Relaxed structures: Fm-3m KBr(100) on P42/mnm TiO2(100)

2 cells of KBr(100) on 3 of TiO2(100), with [011] along [010]; the film is strained by −0.9% and −4.2% in the plane and +0.5% along its normal. The learned potential PET-MAD placed the film on the substrate, for up to three pairs of terminations. DFT then relaxed up to 6 Å on each side of the interface, with the rest of the substrate held and the rest of the film rigid, and the same atoms of each slab alone.

The interface (12 Br, 12 K, 48 O and 24 Ti atoms), relaxed in r2SCAN+rVV10:
96
Lattice="0 4.5875 0 -8.8722 0 0 0 0 50.4" pbc="T T F"
O -5.917 1.715 6.729
O -2.959 1.715 6.729
O -0.002 1.715 6.729
Ti -7.397 2.211 7.703
Ti -4.44 2.211 7.703
Ti -1.482 2.211 7.703
O -8.87 3.413 8.485
O -5.912 3.413 8.485
O -2.955 3.413 8.485
O -7.392 1.005 9.072
O -4.435 1.005 9.072
O -1.478 1.005 9.072
Ti -5.925 4.555 9.945
Ti -2.967 4.555 9.945
Ti -0.01 4.555 9.945
O -7.394 3.74 10.84
O -4.437 3.74 10.84
O -1.479 3.74 10.84
O -5.914 1.45 11.354
O -2.957 1.45 11.354
O 0.001 1.45 11.354
Ti -7.394 2.294 12.259
Ti -4.436 2.294 12.259
Ti -1.479 2.294 12.259
O -5.915 3.192 13.157
O -2.957 3.192 13.157
O 0 3.192 13.157
O -7.394 0.898 13.654
O -4.436 0.898 13.654
O -1.479 0.898 13.654
Ti -5.915 0 14.552
Ti -2.957 0 14.552
Ti 0 0 14.552
O -7.394 3.689 15.45
O -4.436 3.689 15.45
O -1.479 3.689 15.45
O -5.915 1.396 15.948
O -2.957 1.396 15.948
O 0 1.396 15.948
Ti -7.394 2.294 16.846
Ti -4.436 2.294 16.846
Ti -1.479 2.294 16.846
O -5.915 3.192 17.744
O -2.957 3.192 17.744
O 0 3.192 17.744
O -7.394 0.898 18.242
O -4.436 0.898 18.242
O -1.479 0.898 18.242
Ti -5.915 0 19.14
Ti -2.957 0 19.14
Ti 0 0 19.14
O -7.394 3.734 20.04
O -4.439 3.724 20.034
O -1.476 3.724 20.034
O -8.866 1.439 20.569
O -5.921 1.439 20.569
O -2.957 1.42 20.566
Ti -4.446 2.265 21.439
Ti -1.467 2.265 21.439
Ti -7.393 2.277 21.496
O -5.913 3.316 22.327
O -2.957 3.306 22.266
O -0.001 3.316 22.327
O -7.394 1.109 22.931
O -4.446 1.115 22.916
O -1.469 1.115 22.916
Ti -2.957 4.514 23.621
Ti -5.895 4.51 23.732
Ti -0.02 4.51 23.732
O -4.395 3.924 24.615
O -1.52 3.924 24.615
O -7.394 3.969 24.672
Br -5.217 1.371 27.064
Br -0.698 1.371 27.063
K -2.958 3.633 27.09
K -7.394 3.646 27.302
K -5.169 1.376 30.403
K -0.744 1.376 30.403
Br -2.957 3.67 30.412
Br -7.393 3.671 30.512
Br -5.173 1.38 33.721
Br -0.737 1.38 33.721
K -7.391 3.674 33.721
K -2.955 3.674 33.721
K -5.173 1.38 37.011
K -0.737 1.38 37.011
Br -7.391 3.674 37.011
Br -2.955 3.674 37.011
Br -5.167 1.385 40.292
Br -0.731 1.385 40.292
K -7.384 3.679 40.302
K -2.947 3.679 40.302
K -5.169 1.382 43.567
K -0.733 1.382 43.567
Br -7.388 3.677 43.593
Br -2.952 3.677 43.593

The strained slab of Fm-3m KBr(100) alone (12 Br and 12 K atoms), relaxed in r2SCAN+rVV10:
24
Lattice="0 4.5875 0 -8.8722 0 0 0 0 30.24" pbc="T T F"
Br -5.171 1.39 6.896
Br -0.734 1.39 6.895
K -7.386 3.685 6.93
K -2.952 3.684 6.914
K -5.17 1.388 10.187
K -0.735 1.389 10.186
Br -7.39 3.682 10.198
Br -2.953 3.682 10.193
Br -5.174 1.386 13.473
Br -0.738 1.386 13.473
K -7.392 3.68 13.473
K -2.956 3.68 13.473
K -5.174 1.386 16.763
K -0.738 1.386 16.763
Br -7.392 3.68 16.763
Br -2.956 3.68 16.763
Br -5.168 1.392 20.044
Br -0.732 1.392 20.044
K -7.384 3.686 20.054
K -2.948 3.686 20.054
K -5.17 1.388 23.319
K -0.734 1.388 23.319
Br -7.389 3.683 23.345
Br -2.953 3.683 23.345
